Relaxed structures from a DFT study of Fe on Si's site at the 30° Shockley partial in Si (Fd-3m)

They can include metastable forms and reference structures, such as a clean host or a free molecule. Learned potentials proposed many of the starting structures, and made any amorphous part.

The defect in the dipole's cell (FeSi575, charge +2, net moment 2 μB), relaxed in r2SCAN:
576
Lattice="20.5541 -18.8822 0.9265 19.5229 18.8822 -0.7957 0 0 15.3992" pbc="T T T"
Si 11.99 9.032 -0.317
Si 27.573 9.814 -0.258
Si 25.389 6.666 -0.159
Si 25.365 9.016 -0.179
Si 14.228 9.814 -0.207
Si 14.251 12.183 -0.195
Si 16.551 3.535 -0.078
Si 23.238 3.529 -0.051
Si 16.498 5.893 -0.149
Si 23.177 5.883 -0.114
Si 18.724 6.669 -0.119
Si 18.704 9.028 -0.141
Si 20.928 9.807 -0.136
Si 20.937 12.166 -0.113
Si 23.156 12.95 -0.138
Si 16.493 12.956 -0.128
Si 16.551 15.317 -0.059
Si 23.192 15.308 -0.073
Si 21.027 2.743 -0.032
Si 18.793 16.107 -0.031
Si 12.377 -0.409 0.144
Si 18.924 -0.394 0.094
Si 25.747 -0.373 0.109
Si 14.551 0.392 0.075
Si 21.133 0.388 0.082
Si 28.01 0.434 0.089
Si 19.055 -2.748 0.189
Si 12.423 -2.777 0.268
Si 25.794 -2.726 0.28
Si 28.09 -6.652 0.411
Si 10.289 -6.035 0.435
Si 10.283 -3.725 0.435
Si 30.319 -5.829 0.513
Si 30.329 -3.436 0.455
Si 8.05 -6.733 0.555
Si 5.876 -2.772 0.664
Si 32.588 -2.697 0.745
Si 5.949 -0.39 0.839
Si 3.782 0.413 0.931
Si 32.712 -0.309 0.984
Si 39.526 -0.406 1.063
Si 37.326 0.404 1.105
Si 4.064 2.767 1.159
Si 6.331 3.533 1.239
Si 6.378 5.898 1.32
Si 33.096 3.573 1.41
Si 33.123 5.923 1.473
Si 8.626 6.651 1.521
Si 28.713 6.693 1.62
Si 28.695 9.038 1.637
Si 10.873 9.843 1.581
Si 9.183 -0.622 1.712
Si 30.966 2.592 1.673
Si 10.949 2.697 1.681
Si 13.134 5.883 1.682
Si 15.353 9.035 1.731
Si 13.173 3.519 1.766
Si 26.571 3.53 1.819
Si 19.843 5.884 1.815
Si 26.513 5.884 1.754
Si 15.365 6.672 1.76
Si 22.061 6.664 1.808
Si 22.038 9.019 1.787
Si 17.585 9.812 1.779
Si 24.254 9.798 1.752
Si 24.254 12.149 1.77
Si 17.602 12.174 1.801
Si 19.832 12.954 1.818
Si 17.682 2.747 1.87
Si 24.365 2.744 1.875
Si 19.901 3.527 1.879
Si 19.883 15.313 1.888
Si 22.108 16.108 1.872
Si 15.599 -0.397 2.047
Si 22.29 -0.397 1.996
Si 11.243 0.37 2.04
Si 17.807 0.393 2.013
Si 24.503 0.391 1.97
Si 17.964 -16.11 2.086
Si 20.19 -15.314 2.07
Si 20.185 -3.531 2.121
Si 15.728 -2.752 2.133
Si 22.406 -2.751 2.131
Si 29.174 -0.195 2.15
Si 20.245 -12.954 2.151
Si 15.816 -12.172 2.199
Si 22.476 -12.168 2.168
Si 15.82 -9.817 2.23
Si 22.499 -9.803 2.201
Si 18.038 -9.029 2.194
Si 24.735 -9.018 2.249
Si 18.018 -6.672 2.183
Si 24.736 -6.646 2.232
Si 13.572 -5.906 2.244
Si 20.238 -5.888 2.176
Si 13.528 -3.551 2.194
Si 26.965 -3.457 2.24
Si 11.39 -9.069 2.348
Si 26.976 -5.843 2.312
Si 9.169 -2.881 2.325
Si 29.223 -2.612 2.342
Si 29.2 -9.849 2.406
Si 11.376 -6.729 2.37
Si 31.44 -6.656 2.466
Si 6.944 -5.959 2.496
Si 6.961 -3.619 2.54
Si 33.681 -5.885 2.636
Si 33.715 -3.51 2.688
Si 7.252 0.369 2.69
Fe 31.415 0.465 2.673
Si 35.98 -2.768 2.787
Si 2.71 -0.405 2.847
Si 0.516 0.403 2.895
Si 36.145 -0.405 2.977
Si 33.949 0.465 3.012
Si 7.477 2.709 3.148
Si 34.195 2.808 3.306
Si 32.024 6.702 3.417
Si 9.748 3.436 3.537
Si 29.831 3.608 3.517
Si 9.752 5.828 3.479
Si 29.806 5.946 3.531
Si 11.989 9.033 3.533
Si 11.987 6.652 3.58
Si 14.224 9.825 3.64
Si 27.587 9.802 3.584
Si 14.318 2.739 3.732
Si 16.493 5.887 3.701
Si 23.185 5.883 3.731
Si 18.72 6.667 3.731
Si 25.398 6.67 3.682
Si 18.704 9.026 3.706
Si 25.37 9.021 3.666
Si 20.929 9.808 3.713
Si 14.24 12.201 3.652
Si 20.943 12.167 3.733
Si 16.484 12.964 3.722
Si 23.166 12.951 3.709
Si 21.031 2.744 3.813
Si 27.662 2.753 3.761
Si 16.545 3.528 3.773
Si 23.242 3.527 3.793
Si 16.532 15.327 3.792
Si 23.215 15.31 3.771
Si 18.773 16.111 3.817
Si 18.962 -0.393 3.929
Si 25.54 -0.395 3.942
Si 21.17 0.389 3.914
Si 27.728 0.389 3.908
Si 21.275 -16.113 3.99
Si 16.887 -15.303 4.034
Si 23.516 -15.318 4.014
Si 19.062 -2.748 4.035
Si 12.227 -0.427 4.048
Si 14.441 0.388 3.954
Si 23.577 -12.958 4.096
Si 16.919 -12.949 4.111
Si 19.138 -12.166 4.083
Si 19.15 -9.809 4.116
Si 21.374 -9.029 4.121
Si 21.357 -6.67 4.109
Si 16.905 -5.892 4.109
Si 23.584 -5.893 4.14
Si 16.851 -3.538 4.057
Si 23.536 -3.536 4.077
Si 12.416 -2.773 4.124
Si 25.759 -2.74 4.123
Si 25.819 -12.184 4.161
Si 12.507 -9.844 4.243
Si 25.846 -9.815 4.187
Si 14.712 -9.035 4.163
Si 14.693 -6.683 4.157
Si 28.084 -9.036 4.304
Si 28.093 -6.656 4.262
Si 10.246 -5.915 4.29
Si 10.225 -3.554 4.296
Si 30.342 -3.461 4.31
Si 8.048 -6.731 4.404
Si 30.329 -5.846 4.363
Si 5.918 -2.792 4.505
Si 32.61 -2.729 4.625
Si 6.129 -0.429 4.627
Si 3.919 0.394 4.732
Si 32.854 -0.38 4.937
Si 39.442 -0.4 4.914
Si 37.226 0.406 4.96
Si 30.739 0.604 4.95
Si 4.083 2.758 4.997
Si 6.346 3.523 5.072
Si 6.386 5.892 5.161
Si 33.111 3.615 5.259
Si 33.128 5.951 5.327
Si 30.906 2.867 5.445
Si 8.631 6.649 5.366
Si 10.874 9.842 5.434
Si 10.923 2.683 5.547
Si 13.126 5.872 5.535
Si 28.711 6.687 5.495
Si 28.696 9.032 5.496
Si 13.16 3.504 5.62
Si 26.503 5.898 5.609
Si 15.359 6.666 5.608
Si 15.351 9.032 5.575
Si 22.038 9.017 5.634
Si 17.585 9.809 5.625
Si 24.255 9.795 5.6
Si 24.251 12.145 5.624
Si 17.604 12.171 5.642
Si 17.686 2.748 5.716
Si 24.347 2.746 5.732
Si 19.904 3.528 5.726
Si 26.545 3.549 5.67
Si 19.846 5.884 5.662
Si 22.064 6.663 5.653
Si 19.835 12.955 5.661
Si 19.888 15.315 5.725
Si 22.116 16.109 5.708
Si 17.833 0.394 5.835
Si 17.944 -16.116 5.946
Si 20.174 -15.32 5.924
Si 15.634 -0.398 5.853
Si 22.253 -0.398 5.873
Si 28.866 -0.409 5.852
Si 24.451 0.393 5.861
Si 20.233 -12.96 6.003
Si 15.819 -12.156 6.049
Si 22.463 -12.175 6.02
Si 18.04 -9.024 6.046
Si 18.017 -6.67 6.037
Si 20.235 -5.889 6.028
Si 13.534 -3.555 6.042
Si 20.181 -3.533 5.973
Si 15.733 -2.753 5.974
Si 22.4 -2.752 5.983
Si 11.094 0.351 5.989
Si 15.823 -9.806 6.081
Si 22.486 -9.814 6.051
Si 24.719 -9.038 6.1
Si 24.71 -6.676 6.081
Si 13.577 -5.91 6.085
Si 26.905 -3.53 6.084
Si 11.389 -9.073 6.171
Si 11.379 -6.734 6.17
Si 26.942 -5.892 6.16
Si 29.139 -2.731 6.171
Si 29.201 -9.85 6.255
Si 31.443 -6.659 6.324
Si 6.938 -5.962 6.349
Si 9.145 -2.872 6.302
Si 6.945 -3.624 6.419
Si 33.683 -5.887 6.5
Si 33.726 -3.514 6.578
Si 2.758 -0.402 6.632
Si 7.093 0.397 6.639
Si 35.984 -2.758 6.654
Si 0.554 0.402 6.686
Si 36.107 -0.391 6.882
Si 9.143 -0.619 6.955
Si 33.89 0.452 6.972
Si 7.449 2.726 7.017
Si 34.151 2.798 7.166
Si 9.745 5.833 7.333
Si 32.024 6.722 7.277
Si 9.733 3.445 7.393
Si 29.832 3.573 7.428
Si 29.821 5.923 7.41
Si 11.984 6.65 7.431
Si 11.991 9.03 7.383
Si 27.575 9.81 7.43
Si 16.499 5.892 7.548
Si 25.387 6.671 7.537
Si 25.365 9.02 7.519
Si 14.229 9.814 7.488
Si 14.254 12.184 7.499
Si 14.333 2.739 7.579
Si 27.649 2.769 7.597
Si 16.554 3.534 7.621
Si 23.231 3.531 7.648
Si 23.176 5.884 7.584
Si 18.726 6.668 7.579
Si 18.705 9.027 7.555
Si 20.93 9.806 7.562
Si 20.937 12.166 7.583
Si 23.158 12.949 7.559
Si 16.496 12.956 7.567
Si 16.557 15.317 7.636
Si 23.192 15.307 7.622
Si 27.783 0.421 7.75
Si 21.021 2.743 7.667
Si 18.797 16.109 7.663
Si 21.285 -16.115 7.829
Si 12.381 -0.409 7.844
Si 18.92 -0.394 7.793
Si 25.592 -0.4 7.787
Si 14.555 0.391 7.776
Si 21.127 0.388 7.782
Si 16.856 -15.313 7.888
Si 23.525 -15.324 7.852
Si 23.581 -12.963 7.939
Si 19.13 -12.172 7.935
Si 16.844 -3.533 7.909
Si 23.53 -3.537 7.929
Si 19.054 -2.748 7.888
Si 16.907 -12.955 7.962
Si 25.823 -12.193 8.006
Si 19.147 -9.813 7.967
Si 25.845 -9.824 8.035
Si 14.708 -9.031 8.016
Si 21.371 -9.032 7.973
Si 14.684 -6.68 8.01
Si 21.355 -6.673 7.96
Si 16.896 -5.889 7.961
Si 23.581 -5.895 7.991
Si 12.424 -2.777 7.967
Si 25.755 -2.751 7.975
Si 12.494 -9.816 8.097
Si 28.085 -6.664 8.113
Si 10.29 -6.036 8.133
Si 10.284 -3.726 8.133
Si 28.083 -9.043 8.154
Si 8.052 -6.737 8.248
Si 30.321 -5.845 8.214
Si 30.323 -3.458 8.166
Si 5.877 -2.775 8.361
Si 32.592 -2.713 8.503
Si 5.949 -0.392 8.53
Si 3.781 0.412 8.617
Si 39.533 -0.404 8.733
Si 37.337 0.405 8.774
Si 32.795 -0.368 8.923
Si 4.064 2.765 8.855
Si 6.331 3.532 8.937
Si 6.377 5.897 9.019
Si 33.109 3.616 9.135
Si 33.133 5.953 9.181
Si 8.626 6.649 9.22
Si 28.697 6.727 9.331
Si 28.688 9.061 9.341
Si 10.875 9.839 9.282
Si 9.181 -0.622 9.412
Si 10.949 2.696 9.381
Si 30.905 2.875 9.376
Si 13.135 5.882 9.382
Si 15.355 9.034 9.427
Si 13.174 3.518 9.466
Si 26.547 3.547 9.525
Si 19.845 5.884 9.516
Si 26.504 5.9 9.457
Si 15.366 6.67 9.457
Si 22.064 6.664 9.51
Si 22.039 9.019 9.487
Si 17.588 9.81 9.475
Si 24.256 9.799 9.452
Si 24.254 12.149 9.47
Si 17.605 12.171 9.496
Si 19.835 12.954 9.515
Si 17.684 2.748 9.572
Si 24.349 2.747 9.579
Si 19.904 3.528 9.583
Si 19.889 15.312 9.583
Si 22.113 16.108 9.569
Si 22.266 -0.398 9.71
Si 28.82 -0.382 9.715
Si 11.242 0.37 9.739
Si 17.814 0.394 9.719
Si 24.466 0.392 9.694
Si 17.962 -16.114 9.785
Si 20.187 -15.318 9.765
Si 20.241 -12.959 9.849
Si 20.181 -3.532 9.823
Si 15.731 -2.751 9.834
Si 22.399 -2.752 9.835
Si 15.604 -0.396 9.75
Si 15.822 -12.154 9.903
Si 22.47 -12.177 9.866
Si 15.824 -9.805 9.931
Si 22.489 -9.816 9.9
Si 18.04 -9.024 9.895
Si 24.721 -9.039 9.949
Si 18.018 -6.669 9.884
Si 24.71 -6.677 9.931
Si 13.573 -5.902 9.944
Si 20.236 -5.888 9.877
Si 13.53 -3.549 9.895
Si 26.901 -3.529 9.938
Si 26.94 -5.892 10.011
Si 9.168 -2.883 10.024
Si 29.125 -2.71 10.023
Si 30.888 0.611 9.967
Si 29.2 -9.852 10.106
Si 11.389 -9.062 10.051
Si 11.377 -6.724 10.071
Si 31.449 -6.663 10.168
Si 6.946 -5.966 10.195
Si 6.961 -3.623 10.239
Si 33.697 -5.906 10.343
Si 33.746 -3.542 10.405
Si 7.246 0.368 10.387
Si 36.012 -2.774 10.491
Si 2.718 -0.404 10.534
Si 0.527 0.404 10.576
Si 36.291 -0.419 10.695
Si 34.129 0.391 10.757
Si 7.475 2.708 10.847
Si 34.206 2.766 10.997
Si 32.031 6.719 11.128
Si 9.746 3.435 11.237
Si 9.751 5.827 11.18
Si 11.991 9.032 11.235
Si 29.801 3.714 11.272
Si 29.794 6.021 11.259
Si 11.986 6.651 11.281
Si 14.229 9.812 11.341
Si 27.587 9.803 11.299
Si 14.319 2.739 11.433
Si 27.662 2.77 11.447
Si 16.493 5.889 11.401
Si 23.186 5.884 11.437
Si 18.721 6.668 11.431
Si 25.398 6.674 11.391
Si 18.704 9.028 11.406
Si 25.37 9.025 11.371
Si 20.929 9.809 11.413
Si 14.252 12.181 11.354
Si 20.943 12.168 11.433
Si 16.494 12.952 11.422
Si 23.166 12.951 11.409
Si 21.035 2.745 11.52
Si 16.545 3.529 11.474
Si 23.245 3.528 11.504
Si 16.553 15.311 11.491
Si 23.214 15.311 11.471
Si 18.79 16.106 11.518
Si 18.968 -0.39 11.642
Si 21.178 0.392 11.638
Si 27.717 0.406 11.621
Si 21.278 -16.112 11.685
Si 16.886 -15.309 11.731
Si 23.518 -15.319 11.711
Si 19.065 -2.746 11.74
Si 12.226 -0.426 11.748
Si 25.542 -0.394 11.658
Si 14.441 0.389 11.655
Si 16.922 -12.953 11.808
Si 23.579 -12.958 11.795
Si 19.141 -12.168 11.782
Si 19.15 -9.81 11.816
Si 21.374 -9.03 11.822
Si 21.355 -6.671 11.81
Si 16.908 -5.888 11.811
Si 23.581 -5.894 11.841
Si 16.854 -3.534 11.76
Si 23.531 -3.536 11.781
Si 12.416 -2.772 11.824
Si 25.752 -2.744 11.828
Si 25.82 -12.184 11.861
Si 12.512 -9.832 11.947
Si 25.846 -9.816 11.887
Si 14.717 -9.026 11.866
Si 14.696 -6.676 11.858
Si 28.086 -9.037 12.004
Si 28.094 -6.658 11.96
Si 10.245 -5.913 11.992
Si 10.224 -3.552 11.997
Si 30.347 -3.452 12
Si 8.048 -6.73 12.111
Si 30.332 -5.839 12.055
Si 5.918 -2.794 12.205
Si 32.637 -2.738 12.322
Si 6.123 -0.429 12.327
Si 3.911 0.394 12.434
Si 30.959 0.602 12.426
Si 39.512 -0.408 12.62
Si 33.021 -0.41 12.655
Si 37.328 0.402 12.666
Si 4.082 2.758 12.697
Si 6.345 3.523 12.772
Si 33.144 3.61 12.947
Si 6.386 5.892 12.861
Si 33.148 5.947 13.024
Si 30.95 2.849 13.094
Si 8.631 6.65 13.066
Si 10.874 9.847 13.133
Si 10.921 2.683 13.246
Si 13.125 5.872 13.236
Si 28.716 6.691 13.236
Si 28.697 9.037 13.219
Si 13.158 3.504 13.32
Si 26.509 5.895 13.314
Si 15.359 6.664 13.31
Si 15.352 9.029 13.279
Si 22.037 9.019 13.336
Si 17.586 9.807 13.327
Si 24.253 9.797 13.304
Si 24.249 12.147 13.326
Si 17.606 12.169 13.348
Si 17.686 2.749 13.418
Si 24.366 2.745 13.439
Si 19.904 3.53 13.429
Si 26.565 3.545 13.376
Si 19.845 5.886 13.363
Si 22.063 6.665 13.356
Si 19.836 12.953 13.365
Si 19.891 15.313 13.431
Si 22.118 16.109 13.412
Si 29.031 -0.342 13.471
Si 17.831 0.396 13.539
Si 17.964 -16.113 13.639
Si 20.187 -15.313 13.623
Si 15.633 -0.397 13.555
Si 22.293 -0.393 13.594
Si 24.508 0.394 13.6
Si 20.242 -12.954 13.702
Si 15.832 -12.151 13.746
Si 22.47 -12.169 13.719
Si 18.045 -9.02 13.746
Si 18.021 -6.666 13.739
Si 20.241 -5.884 13.731
Si 13.534 -3.554 13.743
Si 20.188 -3.528 13.678
Si 15.733 -2.752 13.675
Si 22.409 -2.747 13.692
Si 11.09 0.352 13.688
Si 15.829 -9.802 13.781
Si 22.493 -9.807 13.751
Si 24.726 -9.028 13.8
Si 24.722 -6.663 13.78
Si 13.577 -5.908 13.787
Si 26.93 -3.505 13.781
Si 11.39 -9.069 13.876
Si 11.379 -6.731 13.873
Si 26.956 -5.873 13.856
Si 29.164 -2.684 13.852
Si 29.202 -9.848 13.956
Si 31.443 -6.65 14.022
Si 9.144 -2.871 14.002
Si 6.936 -5.96 14.054
Si 6.943 -3.621 14.121
Si 33.692 -5.904 14.198
Si 33.74 -3.538 14.258
Si 36.001 -2.771 14.344
Si 2.764 -0.402 14.348
Si 7.087 0.397 14.341
Si 0.565 0.402 14.412
Si 36.221 -0.414 14.571
Si 34.041 0.422 14.626
Si 9.139 -0.618 14.655
Si 7.447 2.726 14.718
Si 34.185 2.781 14.851
Si 9.744 5.833 15.033
Si 32.036 6.712 14.97
Si 9.731 3.445 15.093
Si 29.915 3.471 15.143
Si 29.858 5.856 15.12
Si 11.982 6.652 15.131
Si 14.33 2.739 15.279
Si 27.697 2.758 15.291
Si 21.289 -16.112 15.532
Si 16.876 -15.308 15.582
Si 23.528 -15.321 15.555
Si 23.584 -12.959 15.64
Si 19.14 -12.166 15.634
Si 16.844 -3.533 15.61
Si 23.559 -3.518 15.631
Si 16.919 -12.952 15.659
Si 25.825 -12.188 15.707
Si 19.154 -9.807 15.667
Si 25.848 -9.817 15.735
Si 14.71 -9.034 15.716
Si 21.379 -9.022 15.673
Si 14.685 -6.682 15.71
Si 21.369 -6.662 15.661
Si 16.897 -5.889 15.661
Si 23.598 -5.878 15.691
Si 12.497 -9.822 15.795
Si 28.085 -9.035 15.855
